Relaxed crystal structures

Zr6AlTe2 (P-62m), relaxed in PBEsol:
{"group": "P-62m", "cell": {"a": 7.529, "c": 3.927}, "sites": [["Zr", "3f", 0.4075, 0, 0], ["Zr", "3g", 0.7544, 0, 0.5], ["Al", "1a", 0, 0, 0], ["Te", "2d", "1/3", "2/3", 0.5]]}

ZrSi (Cmcm), no spin, relaxed in r2SCAN:
{"group": "Cmcm", "cell": {"a": 3.768, "b": 9.945, "c": 3.761}, "sites": [["Zr", "4c", 0, 0.1451, 0.25], ["Si", "4c", 0, 0.4221, 0.25]]}
